Relaxed surfaces of LaCuO3 (R-3c)

Miller indices refer to the conventional cell with roughly a = 5.5 Å, c = 13.2 Å. A slab's termination, or an adsorbate's site, needn't be the most stable one. Unless it was free, the lattice is the bulk crystal's, which may come from another functional.

A (10-17) slab (12 Cu, 12 La and 36 O atoms, net moment 2.4 μB), relaxed in r2SCAN with the first 21 atoms held:
60
Lattice="5.4951 0 0 -2.7475 11.941 0 0 0 26.8309" pbc="T T F"
Cu 0 9.938 11.665
O 1.519 6.081 12.01
O 0.291 11.817 12.103
La 2.748 11.817 12.103
O -1.228 5.612 12.196
Cu 2.748 1.755 12.54
O -1.519 9.839 12.885
La 0 3.634 12.978
O 2.456 3.634 12.978
O 1.228 9.37 13.071
Cu 2.748 5.513 13.415
O 4.267 1.656 13.76
O 1.519 1.187 13.946
La 0 7.392 13.853
O 3.039 7.392 13.853
Cu 2.748 9.271 14.291
O 1.228 5.414 14.635
La 0 11.15 14.728
O 2.456 11.15 14.728
O 3.976 4.945 14.821
Cu 0 1.088 15.166
O 3.185 9.104 7.976
O 1.106 10.92 8.011
Cu 2.9 7.405 8.537
La 0.128 8.98 8.697
O 1.79 2.619 8.94
Cu 2.753 10.748 8.863
O 1.296 6.953 9.356
La 2.844 0.631 9.522
O 3.888 6.253 9.544
O 5.313 0.536 9.567
Cu 0.182 2.44 9.907
O -1.217 10.534 10.001
O 0.265 4.274 10.442
La 2.695 4.337 10.381
O 1.515 9.972 10.517
Cu -0.018 6.182 10.692
O 4.024 2.334 10.995
O -0.334 8.078 11.193
O 1.234 1.858 11.448
La 2.73 8.059 11.396
O -1.234 9.192 15.369
O 0.257 2.896 15.609
La 2.744 3.003 15.71
O 1.49 8.671 15.87
Cu 0.011 4.881 16.05
O 4.048 0.998 16.288
O -0.27 6.839 16.375
La 2.803 6.586 16.566
O 1.245 0.446 16.733
Cu -0.162 8.619 16.904
O 1.456 4.637 17.164
O 4.264 4.319 17.299
O 0.234 10.495 17.296
La 2.659 10.456 17.334
Cu 2.8 0.382 17.824
O -1.742 8.427 17.879
La -0.031 2.327 18.058
O 2.475 2.143 18.161
O 4.41 0.315 18.757

A (12-32) slab (12 Cu, 12 La and 36 O atoms, net moment 4 μB), relaxed in r2SCAN:
60
Lattice="7.7167 0 0 -3.6942 8.5769 0 0 0 26.051" pbc="T T F"
O -1.658 7.218 7.822
La 1.965 1.079 8.127
O 4.303 5.145 8.301
O 3.675 2.533 8.674
O 0.406 2.817 8.712
Cu -0.046 6.927 8.732
O 1.721 6.674 8.924
Cu 4.536 6.815 8.865
La 5.924 3.824 9.307
O 0.432 0.004 9.446
La 2.265 4.437 9.522
O -0.14 8.551 9.753
O -0.467 5.773 10.198
O 5.835 1.606 10.275
Cu 0.055 1.744 10.441
Cu 3.885 1.768 10.444
O 3.935 6.374 10.601
O 1.964 1.856 10.697
O 4.167 3.592 11.099
La 2.038 7.824 11.124
La -1.841 7.762 11.406
O -0.19 3.364 11.476
O 1.95 5.058 11.837
O -0.189 0.725 12.105
Cu 0.017 5.194 12.073
Cu 3.895 5.216 12.171
O 4.005 1.122 12.266
O -1.892 5.314 12.415
O 0.283 7.031 12.721
La 5.798 2.614 13.015
La 1.919 2.667 13.036
O 3.74 6.827 13.33
O -1.802 8.544 13.636
O 3.712 4.159 13.785
Cu 3.822 0.065 13.88
O 0.189 4.556 13.946
Cu -0.017 0.087 13.978
O 5.767 0.223 14.214
O 0.19 1.917 14.575
La -1.853 6.095 14.645
La 1.984 6.034 14.927
O 3.55 1.689 14.952
O 5.753 3.425 15.354
O 0.087 7.484 15.45
Cu -0.055 3.537 15.61
Cu 3.832 3.513 15.607
O 1.881 3.675 15.776
O -3.227 8.085 15.853
O 4.163 5.307 16.298
La 5.452 0.844 16.53
O -0.432 5.276 16.605
La 1.793 1.457 16.744
O 2.302 7.184 17.127
Cu -0.513 7.042 17.186
O -0.406 2.464 17.339
Cu 4.069 6.931 17.319
O 4.042 2.748 17.377
O 3.413 0.136 17.75
La 5.752 4.202 17.924
O -2.036 6.64 18.229
